Relaxed crystal structures

MgIrSi (Pnma), relaxed in r2SCAN:
{"group": "Pnma", "cell": {"a": 6.585, "b": 4.016, "c": 6.973}, "sites": [["Mg", "4c", 0.0116, 0.25, 0.1696], ["Ir", "4c", 0.1582, 0.25, 0.5488], ["Si", "4c", 0.297, 0.25, 0.8683]]}

Mg2Co3Si (R-3m), relaxed in r2SCAN:
{"group": "R-3m", "cell": {"a": 4.882, "c": 11.549}, "sites": [["Mg", "6c", 0, 0, 0.3775], ["Co", "9d", 0.5, 0, 0.5], ["Si", "3a", 0, 0, 0]]}

Mg2Co3Si (P63/mmc), relaxed in r2SCAN:
{"group": "P6_3/mmc", "cell": {"a": 4.872, "c": 7.718}, "sites": [["Mg", "4f", "1/3", "2/3", 0.0643], ["Co", "6h", 0.8291, 0.6582, 0.25], ["Si", "2a", 0, 0, 0]]}
